Relaxed surfaces of GeSc5Ta18S36 (P312)

Miller indices refer to the conventional cell with roughly a = 5.8 Å, c = 39.1 Å. A slab's termination, or an adsorbate's site, needn't be the most stable one. Unless it was free, the lattice is the bulk crystal's, which may come from another functional.

A (2-1-12) slab (4 Ge, 144 S, 20 Sc and 72 Ta atoms), relaxed in r2SCAN+rVV10 with the first 98 atoms held:
240
Lattice="9.9587 0 0 0 39.4996 0 0 0 26.2611" pbc="T T F"
S 1.647 1.086 11.015
S 4.993 1.086 11.015
S 8.299 1.083 11.038
S 0.017 7.614 11.019
S 3.315 7.617 10.998
S 6.627 7.613 11.027
Ta 1.66 15.712 11.238
Ta 4.979 15.722 11.239
Ta 8.299 15.703 11.236
Ta 0 35.335 11.219
Ta 3.32 35.329 11.218
Ta 6.639 35.335 11.219
S 1.641 4.192 11.469
S 4.998 4.192 11.469
S 8.299 4.188 11.501
S 0.004 10.731 11.457
S 3.304 10.728 11.477
S 6.651 10.727 11.484
Sc 8.299 18.913 11.708
Ge 3.32 38.663 11.708
S 3.304 27.098 11.939
S 6.651 27.099 11.933
S 1.641 33.634 11.948
S 4.998 33.633 11.948
S 8.299 33.638 11.916
S 0.004 27.095 11.96
Ta 0 2.491 12.198
Ta 3.32 2.497 12.199
Ta 6.639 2.491 12.198
Ta 1.66 22.113 12.179
Ta 4.979 22.104 12.178
Ta 8.299 22.123 12.181
S 0.017 30.211 12.398
S 3.315 30.208 12.419
S 6.627 30.213 12.39
S 1.647 36.74 12.402
S 4.993 36.74 12.402
S 8.299 36.743 12.379
Sc 3.32 5.676 12.667
Sc 4.979 25.321 12.651
S 1.671 13.878 12.893
S 4.984 13.874 12.92
S 8.283 13.877 12.901
S 0.016 20.416 12.902
S 3.315 20.419 12.882
S 6.628 20.415 12.91
Ta 0 8.882 13.138
Ta 3.32 8.9 13.141
Ta 6.639 8.892 13.14
Ta 1.66 28.515 13.121
Ta 4.979 28.525 13.123
Ta 8.299 28.507 13.12
S 0.005 23.533 13.341
S 1.648 16.992 13.351
S 4.996 16.991 13.359
S 8.294 16.988 13.379
S 3.304 23.531 13.36
S 6.651 23.529 13.368
Sc 0 12.087 13.61
Sc 8.299 31.731 13.594
S 8.294 7.199 13.843
S 0.013 0.668 13.859
S 3.32 0.664 13.882
S 6.626 0.668 13.859
S 1.648 7.195 13.871
S 4.996 7.196 13.863
Ta 0 15.303 14.083
Ta 3.32 15.285 14.08
Ta 6.639 15.294 14.082
Ta 1.66 34.917 14.063
Ta 4.979 34.917 14.063
Ta 8.299 34.911 14.062
S 0.018 3.774 14.313
S 3.32 3.769 14.345
S 6.621 3.774 14.313
S 1.672 10.308 14.328
S 4.983 10.312 14.301
S 8.283 10.309 14.322
Sc 3.32 18.494 14.553
Ge 8.299 38.244 14.553
S 1.672 26.68 14.777
S 4.983 26.676 14.804
S 8.283 26.679 14.784
S 0.018 33.215 14.792
S 3.32 33.22 14.761
S 6.621 33.215 14.792
Ta 1.66 2.072 15.042
Ta 4.979 2.072 15.042
Ta 8.299 2.078 15.043
Ta 0 21.686 15.022
Ta 3.32 21.704 15.025
Ta 6.639 21.695 15.024
S 1.648 29.794 15.234
S 4.996 29.793 15.242
S 0.013 36.321 15.246
S 3.32 36.324 15.223
S 6.626 36.321 15.246
S 8.294 29.79 15.263
S 8.208 11.487 6.723
S 8.395 15.372 7.008
S 1.596 11.776 7.145
S 3.218 21.567 7.228
S 6.696 22.814 7.284
S 4.984 17.594 7.472
S 1.654 17.714 7.495
S 0.233 23.965 7.625
Sc 9.66 13.237 7.749
S 4.932 8.42 7.902
Ta 6.889 9.945 7.921
Ta 9.927 10 7.896
S 6.665 1.687 8.012
S 9.932 1.684 8.013
S 8.347 8.091 8.04
S 1.581 8.154 7.974
Ta 2.953 10.04 8.021
S 3.32 1.483 8.235
Ta 0.074 16.25 8.545
Ta 6.617 16.185 8.514
Sc 3.319 19.478 8.502
S 0.028 4.648 8.632
S 6.61 4.653 8.634
S 5.011 11.378 8.648
Ta 3.286 16.236 8.593
Ge 8.297 0.136 8.678
S 3.319 4.635 8.688
Ta 8.299 35.745 8.712
Ta 1.682 35.79 8.706
Ta 4.942 35.795 8.703
S 0.085 34.038 8.933
S 6.542 34.05 8.926
S 3.315 34.034 8.995
S 8.283 27.379 9.137
S 1.672 27.531 9.063
S 4.988 27.555 9.081
S 8.286 30.295 9.112
Ta 1.749 2.94 9.34
Ta 4.89 2.942 9.34
Ta 8.298 2.983 9.331
Ta 3.334 22.429 9.384
Ta 6.622 22.505 9.429
Ta 0.017 22.592 9.435
Sc 0.059 25.715 9.51
S 1.671 30.585 9.504
S 3.312 37.336 9.533
S 4.994 30.66 9.562
S 0.001 37.29 9.579
S 6.63 37.288 9.575
Sc 8.302 6.052 9.705
Sc 8.281 32.586 9.736
S 0.008 14.303 10.021
S 3.299 14.288 9.977
S 6.639 14.298 9.982
S 1.635 20.796 10.048
S 4.996 20.759 10.04
S 8.316 20.81 9.969
Ta 1.659 9.277 10.323
Ta 4.987 9.319 10.278
Ta 8.299 9.321 10.301
Ta 0.001 28.866 10.261
Ta 3.363 28.909 10.269
Ta 6.593 28.855 10.252
S 4.962 23.991 10.432
S 6.636 17.442 10.506
S 1.716 23.948 10.548
S 8.285 23.98 10.524
S 0.029 17.453 10.582
S 3.32 17.485 10.571
Sc 3.301 32.036 10.676
Sc 4.962 12.535 10.85
Sc 9.941 24.872 15.411
Sc 8.281 5.371 15.586
S 3.305 13.427 15.737
S 6.695 13.459 15.713
S 8.3 19.922 15.69
S 5.008 19.955 15.679
S 9.942 13.416 15.829
S 1.656 19.966 15.755
Ta 6.638 28.13 15.938
Ta 4.98 8.541 16
Ta 8.343 8.498 15.992
Ta 1.614 8.552 16.009
Ta 0.007 28.088 15.983
Ta 3.32 28.087 15.96
S 0.017 16.648 16.221
S 6.615 16.611 16.213
S 4.988 23.104 16.24
S 3.336 16.597 16.292
S 1.66 23.109 16.279
S 8.278 23.119 16.284
Sc 3.302 4.821 16.525
Sc 3.322 31.355 16.556
S 1.651 0.119 16.686
S 4.98 0.118 16.682
S 8.291 0.072 16.728
S 0.014 6.748 16.699
S 6.65 6.822 16.757
Sc 5.038 11.693 16.751
Ta 4.997 14.816 16.826
Ta 1.643 14.903 16.832
Ta 8.313 14.978 16.877
Ta 3.318 34.424 16.93
Ta 6.729 34.467 16.921
Ta 9.87 34.465 16.921
S 3.306 7.112 17.149
S 3.304 10.029 17.124
S 0.009 9.852 17.18
S 6.651 9.877 17.198
S 1.562 3.357 17.336
S 5.064 3.369 17.328
S 8.294 3.373 17.266
Ta 3.32 1.662 17.55
Ta 6.661 1.617 17.556
Ta 9.921 1.612 17.558
S 0.032 26.029 17.614
S 1.631 32.754 17.627
S 5.007 32.759 17.629
S 8.298 32.772 17.573
Ge 3.318 37.271 17.583
Ta 1.638 21.222 17.747
Ta 5.054 21.158 17.716
Ta 8.266 21.171 17.669
Sc 8.298 17.929 17.759
S 8.299 35.924 18.026
Ta 7.932 27.367 18.24
S 3.368 29.316 18.221
S 1.685 35.72 18.249
S 4.952 35.723 18.248
Ta 1.909 27.463 18.34
S 6.561 29.253 18.287
Ta 4.948 27.408 18.365
S 9.912 28.987 18.359
Sc 4.681 24.171 18.512
S 5.212 13.442 18.636
S 6.633 19.693 18.766
S 0.004 19.813 18.789
S 1.716 14.593 18.977
S 8.197 15.841 19.033
S 6.575 25.631 19.116
S 3.416 22.035 19.253
S 3.229 25.921 19.538

A (10-12) slab (3 Ge, 108 S, 15 Sc and 54 Ta atoms), relaxed in r2SCAN+rVV10 with the first 81 atoms held:
180
Lattice="5.7497 0 0 0 40.3279 0 0 0 30.2428" pbc="T T F"
Sc 0 2.281 11.922
Sc 2.875 8.969 11.914
S 3.817 3.905 12.341
S 4.807 10.587 12.321
S 3.845 17.262 12.326
S 4.787 23.941 12.32
S 3.844 30.626 12.275
S 4.784 37.562 12.362
Ta 0 5.438 12.727
Ta 2.875 12.12 12.716
Ta 0 18.79 12.703
Ta 2.875 25.462 12.691
Ta 0 32.15 12.682
Ta 2.875 39.079 12.735
S 4.781 0.275 13.142
S 3.838 6.952 13.129
S 4.787 13.64 13.087
S 3.845 20.318 13.081
S 4.808 26.993 13.086
S 3.841 33.667 13.055
Sc 2.875 28.62 13.496
S 1.913 10.172 13.949
S 0.962 16.859 13.907
S 1.905 23.538 13.901
S 0.937 30.212 13.901
S 1.909 37.159 13.945
S 0.971 3.493 13.956
Ta 2.875 5.021 14.333
Ta 0 11.692 14.32
Ta 2.875 18.371 14.309
Ta 0 25.06 14.301
Ta 2.875 31.734 14.289
Ta 0 38.669 14.343
S 0.97 6.549 14.71
S 1.933 13.225 14.716
S 0.942 19.907 14.696
S 1.904 26.582 14.701
S 0.943 33.254 14.676
S 1.906 40.202 14.715
Sc 0 14.836 15.121
Sc 2.875 21.522 15.112
Ge 2.875 34.999 15.121
S 3.837 3.091 15.537
S 4.779 9.768 15.531
S 3.817 16.444 15.536
S 4.807 23.126 15.517
S 3.844 29.797 15.527
S 4.807 36.745 15.566
Ta 0 4.601 15.939
Ta 2.875 11.291 15.931
Ta 0 17.98 15.923
Ta 2.875 24.66 15.912
Ta 0 31.33 15.899
Ta 2.875 38.265 15.953
S 3.817 6.137 16.326
S 4.779 12.813 16.331
S 3.837 19.492 16.324
S 4.787 26.179 16.282
S 3.841 32.84 16.298
S 4.813 39.787 16.341
Sc 2.875 1.051 16.747
Sc 0 7.74 16.739
S 1.932 9.357 17.146
S 1.912 22.711 17.145
S 0.969 29.396 17.1
S 0.942 2.675 17.166
S 0.97 16.032 17.151
S 1.909 36.332 17.187
Ta 0 10.89 17.542
Ta 2.875 17.561 17.529
Ta 0 24.233 17.516
Ta 2.875 30.921 17.508
Ta 2.875 4.209 17.552
Ta 0 37.849 17.56
S 1.912 12.41 17.912
S 0.97 19.089 17.906
S 1.933 25.764 17.911
S 0.966 32.437 17.88
S 0.963 5.722 17.954
S 1.906 39.373 17.968
Sc 0 27.39 18.321
S 0.906 31.778 7.341
S 0.991 18.381 7.387
S 1.885 25.062 7.368
S 1.86 28.271 8.006
Ta 0.264 26.468 8.134
S 0.891 34.974 8.115
Ta 2.529 19.872 8.159
S 0.931 21.636 8.159
Ta 2.557 33.306 8.187
Sc 0.149 29.851 8.764
S 3.844 4.701 8.981
S 4.774 11.335 8.989
S 4.867 38.345 8.957
S 3.88 18.052 9.096
S 4.669 24.685 9.099
S 3.843 31.402 9.067
Ta 0.021 19.587 9.431
Ta 2.82 26.259 9.398
Ta 0.003 32.955 9.437
S 4.714 14.567 9.657
S 4.802 1.217 9.838
Ta 5.41 6.133 9.783
S 3.82 7.912 9.849
Ta 3.158 12.731 9.779
S 4.681 27.832 9.792
Ta 3.213 39.774 9.817
S 3.851 21.125 9.863
S 3.829 34.499 9.861
Sc 0.058 22.713 10.226
Ge 0.002 36.247 10.166
Sc 2.934 16.071 10.391
S 1.014 4.311 10.709
S 1.807 10.949 10.736
S 0.938 17.653 10.71
S 1.928 24.358 10.714
S 0.966 31.014 10.741
S 1.911 37.944 10.736
Ta 5.69 12.507 11.037
Ta 2.905 5.846 11.074
Ta 2.876 19.201 11.092
Ta 5.726 25.887 11.06
Ta 2.862 32.556 11.077
Ta 5.733 39.499 11.102
S 1.911 27.407 11.432
S 1.92 0.689 11.505
S 0.97 7.368 11.507
S 1.804 14.064 11.461
S 0.95 20.71 11.498
S 0.946 34.072 11.472
S 3.902 15.598 18.699
S 3.831 28.984 18.738
S 3.847 2.274 18.808
S 4.791 8.951 18.809
S 4.705 22.279 18.791
S 4.801 35.935 18.778
Ta 0.016 30.503 19.14
Ta 0.04 3.786 19.183
Ta 2.85 10.474 19.175
Ta 5.722 17.161 19.172
Ta 2.829 23.844 19.191
Ta 2.887 37.455 19.17
S 3.872 5.304 19.496
S 4.78 12.023 19.52
S 3.845 18.758 19.507
S 4.686 25.409 19.494
S 3.839 32.06 19.506
S 4.785 39.001 19.505
Sc 2.787 13.669 19.874
Sc 0.14 20.247 19.884
Ge 0.002 33.754 20.078
S 1.048 1.809 20.388
Ta 2.715 16.833 20.436
S 0.946 28.46 20.405
Ta 2.54 30.228 20.425
S 1.909 35.523 20.398
S 1.81 8.539 20.453
S 0.97 15.194 20.533
Ta 0.291 23.633 20.454
S 1.878 21.821 20.584
Ta 2.854 3.413 20.817
Ta 5.701 10.125 20.84
Ta 5.729 37.062 20.811
S 1.002 5.035 21.137
S 1.802 11.699 21.122
S 0.907 18.273 21.231
S 1.906 25.035 21.236
S 1.892 38.614 21.179
S 0.883 31.657 21.284
Sc 3.073 6.526 21.455
Sc 5.572 40.182 21.515
Ta 5.62 3.117 22.071
Ta 3.136 9.915 22.096
S 4.852 35.031 22.135
Ta 3.207 36.715 22.059
S 3.861 1.49 22.218
S 4.747 8.132 22.257
S 3.816 4.57 22.842
S 4.741 11.371 22.832
S 4.834 38.247 22.931

A (10-13) slab (3 Ge, 108 S, 15 Sc and 54 Ta atoms), relaxed in r2SCAN+rVV10 with the first 69 atoms held:
180
Lattice="5.7497 0 0 2.8748 41.8367 0 0 0 28.7369" pbc="T T F"
S 0.97 4.141 11.743
S 3.845 18.006 11.713
S 6.716 31.852 11.701
Ta 5.75 9.294 11.949
Ta 2.875 23.161 11.919
Ta 5.75 37.28 11.985
S 6.712 14.475 12.135
S 3.844 28.339 12.101
S 3.837 0.611 12.165
S 1.933 10.772 12.518
S 4.808 24.636 12.488
S 7.687 38.748 12.546
Ta 5.75 2.065 12.739
Ta 2.875 15.931 12.708
Ta 5.75 29.805 12.681
S 4.779 7.244 12.93
S 1.905 21.11 12.899
S 4.784 35.218 12.988
Sc 5.75 12.325 13.107
Sc 2.875 26.205 13.082
Sc 5.75 40.282 13.132
S 3.841 31.269 13.227
S 3.817 3.546 13.301
S 6.692 17.411 13.27
Ta 2.875 8.711 13.502
Ta 5.75 22.576 13.472
Ta 2.875 36.681 13.533
S 0.942 0.01 13.736
S 3.817 13.875 13.704
S 6.687 27.739 13.668
Sc 5.75 5.09 13.895
Sc 2.875 18.968 13.869
S 1.904 24.041 14.045
S 4.779 10.177 14.075
S 4.781 38.148 14.113
Ta 2.875 29.207 14.23
Ta 2.875 1.489 14.296
Ta 5.75 15.356 14.266
S 1.932 6.649 14.486
S 4.807 20.515 14.456
S 7.659 34.635 14.513
S 3.837 16.811 14.839
S 6.693 30.672 14.789
S 0.963 2.946 14.87
Ta 2.875 21.993 15.026
Ta 5.75 8.127 15.056
Ta 5.75 36.089 15.083
S 3.844 27.14 15.236
S 0.97 13.28 15.261
S 6.721 41.252 15.293
Ge 2.875 32.354 15.433
S 1.912 9.594 15.6
S 4.787 23.459 15.568
S 7.656 37.569 15.629
Ta 5.75 0.889 15.843
Ta 2.875 14.754 15.813
Ta 5.75 28.62 15.782
S 1.912 19.915 16.025
S 4.788 6.049 16.056
S 4.807 34.037 16.076
S 3.845 2.363 16.394
S 6.72 16.229 16.364
S 3.841 30.074 16.352
Ta 2.875 7.517 16.6
Ta 5.75 21.383 16.57
Ta 2.875 35.502 16.636
S 3.837 12.697 16.786
S 6.719 26.561 16.752
S 3.837 40.669 16.816
S 2.029 25.498 7.178
S 4.813 12.064 7.443
S 1.021 2.213 7.489
S 3.903 16.017 7.465
S 4.807 40.13 7.508
S 6.749 29.393 7.579
S 1.908 9.155 8.242
S 4.859 22.922 8.203
S 7.651 37.38 8.212
S 3.951 19.093 8.325
Ta 2.47 31.134 8.27
S 6.614 32.78 8.292
Ta 2.812 3.606 8.39
S 1.066 5.277 8.37
Ta 5.694 17.42 8.355
Sc 3.356 13.769 8.58
Sc 3.318 41.803 8.595
Sc 6.795 27.037 8.828
Ta 2.985 24.319 8.885
Ta 5.801 10.625 8.959
S 3.894 29.297 9.046
Ta 5.896 38.702 8.984
S 3.958 1.606 9.091
S 1.091 15.426 9.074
Sc 2.686 6.956 9.258
Sc 5.566 20.749 9.271
S 4.762 25.881 9.415
Ta 5.761 3.223 9.582
S 1.864 12.061 9.566
Ta 2.894 17.05 9.552
Ta 5.788 30.778 9.608
S 4.767 8.497 9.747
S 4.761 36.607 9.715
S 1.909 22.281 9.752
S 7.589 40.19 9.772
S 3.839 32.322 9.916
S 6.846 18.641 10.115
S 3.96 4.819 10.153
Ta 2.837 9.918 10.424
Ta 5.748 23.763 10.387
Ta 2.789 37.942 10.423
S 1.027 1.206 10.682
S 3.901 15.045 10.663
S 6.746 28.812 10.718
Ge 5.735 34.492 10.787
S 1.901 25.286 10.865
S 4.743 11.387 10.983
S 4.719 39.374 11.041
Ta 5.808 16.529 11.128
Ta 2.858 30.358 11.126
Ta 2.936 2.678 11.156
S 1.899 7.827 11.418
S 4.774 21.694 11.401
S 7.718 35.826 11.377
S 4.834 8.963 17.201
S 1.971 22.821 17.171
S 4.821 36.976 17.212
Ta 2.907 28.019 17.348
Ta 2.876 0.294 17.398
Ta 5.755 14.157 17.368
S 4.821 19.274 17.439
S 1.941 5.41 17.472
S 7.611 33.396 17.58
Sc 2.926 10.52 17.831
Sc 5.837 24.371 17.785
Sc 2.916 38.492 17.846
S 0.919 1.767 17.948
S 3.797 15.628 17.919
S 6.751 29.492 17.893
Ta 5.788 6.866 18.136
Ta 2.921 20.727 18.106
S 3.846 25.885 18.232
Ta 5.718 34.893 18.167
S 0.987 12.09 18.358
S 6.731 40.068 18.395
Sc 2.793 3.296 18.676
Sc 5.667 17.163 18.651
S 4.806 22.232 18.743
S 1.925 8.363 18.771
S 7.652 36.347 18.811
Ta 5.72 27.384 18.924
S 4.877 4.704 19.002
Ta 2.92 13.554 18.964
S 2.007 18.564 18.97
S 4.686 32.703 19.01
Ta 2.919 41.529 18.988
S 3.904 1.173 19.53
S 1.035 15.04 19.498
Ta 5.8 20.118 19.519
S 3.834 28.987 19.489
Ta 2.917 6.254 19.552
Ta 2.802 34.245 19.624
S 6.745 25.279 19.918
S 3.831 11.366 19.989
S 3.822 39.341 20.019
Ta 2.783 26.91 20.094
Ge 6.022 30.117 20.113
Ta 5.418 13.134 20.204
Ta 5.405 41.106 20.239
S 1.926 21.542 20.437
S 4.755 35.644 20.445
S 4.792 7.68 20.468
Ta 6.064 5.707 20.738
Ta 3.198 19.567 20.705
Ta 5.911 33.647 20.755
S 2.278 4.394 21.044
S 5.163 18.26 21.018
S 6.712 28.138 21.145
S 0.991 0.646 21.19
S 3.872 14.502 21.158
S 7.997 33.234 21.743

A (20-21) slab (5 Ge, 180 S, 25 Sc and 90 Ta atoms), relaxed in r2SCAN+rVV10 with the first 108 atoms held:
300
Lattice="5.7497 0 0 2.8748 78.3163 0 0 0 27.3336" pbc="T T F"
Sc 5.75 58.078 11.502
S 3.837 7.612 11.596
S 6.718 33.54 11.62
S 3.817 59.735 11.612
Ta 5.75 9.171 11.712
Ta 2.875 35.116 11.702
Ta 5.75 61.316 11.708
S 3.817 10.752 11.809
S 6.716 36.673 11.814
S 3.837 62.876 11.823
Sc 5.75 12.403 11.918
S 1.932 14.068 12.019
S 4.784 40.269 12.043
S 7.662 66.192 12.034
Ta 5.75 15.648 12.125
Ta 2.875 41.829 12.13
Ta 5.75 67.755 12.118
S 1.912 17.21 12.208
S 4.781 43.402 12.248
S 7.683 69.333 12.224
Sc 5.75 71.007 12.325
S 3.837 20.525 12.419
S 3.812 72.647 12.43
Ta 5.75 22.086 12.535
S 6.721 46.716 12.453
Ta 2.875 48.286 12.541
Ta 5.75 74.215 12.53
S 3.817 23.666 12.631
S 6.719 49.858 12.629
S 3.818 75.78 12.629
Sc 5.75 25.33 12.742
Ge 5.75 77.578 12.744
S 1.933 26.982 12.843
S 4.779 53.174 12.841
S 4.807 1.059 12.858
Ta 5.75 28.563 12.948
Ta 2.875 2.624 12.958
S 1.913 30.124 13.03
Ta 2.875 54.744 12.952
S 4.813 4.192 13.058
S 4.779 56.314 13.064
Sc 2.875 5.831 13.162
S 3.844 33.437 13.24
S 0.942 7.505 13.274
S 6.72 59.629 13.275
Ta 2.875 9.083 13.37
Ta 5.75 35.01 13.358
S 3.841 36.569 13.444
Ta 2.875 61.201 13.364
S 0.963 10.645 13.485
S 6.72 62.772 13.452
S 4.788 13.961 13.696
S 1.909 40.166 13.673
S 4.78 66.088 13.663
Ta 2.875 15.523 13.78
Ta 5.75 41.723 13.786
Ta 2.875 67.658 13.775
S 4.807 17.103 13.885
S 1.906 43.299 13.868
S 4.779 69.227 13.887
Sc 2.875 18.761 13.986
S 0.942 20.418 14.096
S 3.837 46.612 14.081
S 6.718 72.54 14.105
Ta 2.875 21.999 14.193
Ta 5.75 48.171 14.197
Ta 2.875 74.115 14.186
S 0.962 23.559 14.308
S 3.817 49.752 14.293
S 6.716 75.673 14.299
Sc 5.75 51.403 14.403
S 1.909 0.953 14.528
S 4.787 26.875 14.519
S 7.682 53.068 14.504
Ta 5.75 2.512 14.614
Ta 2.875 28.439 14.603
Ta 5.75 54.647 14.609
S 1.906 4.085 14.733
S 4.808 30.017 14.708
S 7.662 56.21 14.693
Sc 2.875 31.691 14.81
S 3.846 7.399 14.937
S 6.687 33.33 14.914
S 3.837 59.525 14.904
Ta 5.75 8.97 15.026
Ta 2.875 34.899 15.014
Ta 5.75 61.086 15.02
S 3.845 10.541 15.114
S 6.693 36.463 15.114
S 3.817 62.666 15.116
Ge 2.875 38.261 15.229
Sc 5.75 64.33 15.226
S 1.905 13.857 15.326
S 4.807 40.059 15.343
S 7.682 65.982 15.327
Ta 5.75 15.427 15.437
Ta 2.875 41.624 15.443
Ta 5.75 67.563 15.432
S 1.905 16.997 15.549
S 4.813 43.192 15.543
S 7.662 69.123 15.515
Sc 2.875 44.831 15.647
S 3.844 72.437 15.724
S 3.845 20.312 15.76
Ta 5.75 21.884 15.848
S 6.691 46.505 15.759
Ta 5.75 74.01 15.843
Ta 2.875 48.083 15.854
S 6.316 75.004 6.981
S 5.116 7.237 7.188
S 0.968 20.8 7.38
S 1.086 23.995 7.415
S 3.841 46.944 7.353
S 3.827 50.262 7.549
Ge 8.425 78.146 7.513
S 1.848 3.955 7.593
S 4.682 27.272 7.641
S 7.658 53.431 7.748
S 1.954 0.82 7.881
Ta 2.768 22.363 7.895
Ta 5.407 48.504 7.86
Sc 2.88 25.609 8.019
S 4.766 30.444 7.972
S 7.632 56.744 7.984
Ta 8.376 75.322 8.038
S 6.73 33.669 8.146
Ta 0.12 2.336 8.208
S 3.627 10.607 8.151
S 3.868 59.858 8.185
Ta 2.989 28.832 8.295
S 6.639 37.007 8.327
Ta 6.071 55.129 8.28
S 3.841 63.174 8.378
Sc 0.546 5.731 8.637
Ta 5.255 9.073 8.65
S 1.9 14.145 8.644
S 4.84 40.48 8.589
S 7.662 66.339 8.577
S 1.895 17.419 8.658
Ta 2.512 35.398 8.7
Ta 5.429 61.422 8.696
S 3.795 73.351 8.737
S 4.809 43.658 8.817
S 7.642 69.666 8.814
Ta 6.039 15.68 9.137
Sc 5.942 19.123 9.093
S 6.764 46.908 9.12
Ta 6.085 68.046 9.116
S 3.898 20.639 9.158
Ta 5.769 22.284 9.166
Ta 3.08 42.017 9.159
Ta 2.906 48.488 9.185
S 6.713 50.055 9.318
Sc 2.866 51.738 9.311
Ta 5.812 74.727 9.311
S 3.966 23.9 9.377
S 4.649 4.13 9.497
S 4.768 53.405 9.526
Ta 2.792 2.543 9.578
S 1.8 27.136 9.593
Ta 5.751 28.775 9.581
Ta 2.827 54.982 9.597
Sc 5.72 31.995 9.707
S 4.72 56.555 9.735
S 3.971 76.372 9.689
S 4.64 0.928 9.781
S 1.895 30.383 9.786
S 3.842 33.68 9.913
S 6.782 59.815 9.946
S 1.109 7.686 10.022
S 0.879 10.787 9.991
Ta 5.799 35.226 10.03
Ta 2.919 61.4 10.004
Ta 2.958 9.334 10.115
S 3.862 36.803 10.144
Ge 5.652 38.765 10.129
S 6.731 62.974 10.146
Sc 2.877 64.651 10.142
S 4.772 66.317 10.35
S 4.684 14.109 10.406
Ta 2.841 15.713 10.404
S 1.936 40.311 10.398
Ta 5.79 41.956 10.438
Ta 2.831 67.89 10.421
S 4.714 17.329 10.513
S 1.931 43.566 10.607
Sc 5.675 45.136 10.627
S 4.718 69.471 10.559
S 6.67 72.828 10.623
S 0.999 20.656 10.815
S 3.789 46.821 10.796
Ta 2.925 22.201 10.866
Ta 5.734 48.398 10.885
Ta 2.89 74.391 10.865
S 0.988 23.761 10.955
S 3.815 49.971 10.997
S 6.792 75.991 11.089
S 4.78 27.098 11.169
S 7.677 53.277 11.204
S 1.861 1.09 11.29
Ta 5.716 2.651 11.255
S 1.903 4.239 11.251
Ta 2.859 28.658 11.282
Ta 5.756 54.846 11.289
S 4.789 30.218 11.388
S 7.694 56.43 11.411
S 3.832 75.575 15.923
S 3.827 23.466 15.958
S 6.699 49.641 16.002
S 1.904 26.73 16.118
S 4.808 0.85 16.156
Ta 5.748 28.335 16.247
S 4.761 52.945 16.196
Ta 2.893 54.56 16.244
Ta 2.898 2.419 16.261
S 4.789 4.006 16.31
S 1.849 29.94 16.332
S 4.837 56.163 16.315
S 1.03 7.223 16.561
S 3.914 33.194 16.597
Sc 2.888 57.782 16.553
S 6.73 59.42 16.582
Ta 2.84 8.874 16.705
S 0.949 10.492 16.733
Ta 5.838 34.779 16.664
Ta 2.915 61.001 16.727
S 6.777 62.584 16.783
S 4.778 13.707 16.936
S 3.884 36.304 16.876
Sc 2.867 12.085 17.025
S 4.718 65.851 16.991
Ta 2.878 15.313 17.128
S 4.683 16.952 17.124
S 1.858 39.946 17.052
Ta 5.685 41.511 17.106
Ta 2.832 67.43 17.134
S 1.875 43.08 17.247
S 4.771 69.009 17.194
S 1.071 20.186 17.325
S 3.947 46.334 17.357
Sc 2.88 70.668 17.4
S 6.714 72.343 17.413
Ta 2.906 73.902 17.529
Ta 2.879 21.802 17.558
S 0.99 23.432 17.566
Ta 5.802 47.905 17.588
S 6.726 75.505 17.591
S 3.948 49.526 17.675
S 1.915 0.753 17.829
Ta 2.74 28.243 17.809
S 7.574 52.908 17.793
Ta 5.637 54.518 17.844
Ge 2.908 77.231 17.831
Ta 5.729 2.333 17.943
Sc 2.946 25.015 17.893
S 1.901 3.915 18.03
Ta 5.603 8.77 18.017
S 4.81 26.804 17.987
S 4.612 29.87 17.95
S 6.86 32.882 18.018
Ta 5.431 60.973 18.033
Sc 5.59 5.527 18.08
S 7.696 55.973 18.127
Ta 2.736 34.65 18.265
S 3.845 59.208 18.341
S 3.825 7.206 18.401
Ta 5.881 15.26 18.417
Ta 6.073 67.285 18.434
S 3.826 10.34 18.528
Ta 3.293 41.384 18.496
S 6.708 36.075 18.572
S 3.861 62.526 18.552
S 1.903 13.641 18.745
Sc 5.765 18.471 18.71
S 4.784 39.678 18.651
S 7.634 65.67 18.741
Ta 5.627 21.697 18.831
Ta 2.627 47.708 18.849
Ta 5.43 73.882 18.834
S 4.781 43.071 18.898
S 7.659 68.987 18.969
S 1.829 16.814 19.068
S 6.748 46.14 19.124
Sc 2.636 51.062 19.136
Ta 3.236 2.213 19.246
S 3.84 72.15 19.191
S 3.944 20.061 19.287
Ta 6.179 28.543 19.307
Sc 5.057 31.992 19.302
Ta 3.313 54.274 19.338
S 3.846 23.254 19.388
S 3.768 75.449 19.417
S 4.861 0.57 19.628
S 1.967 26.763 19.643
S 6.737 49.347 19.574
S 4.844 3.888 19.825
S 5.068 55.614 19.932
S 3.832 33.94 20.177
S 6.303 30.369 20.724
S 3.303 52.522 20.891
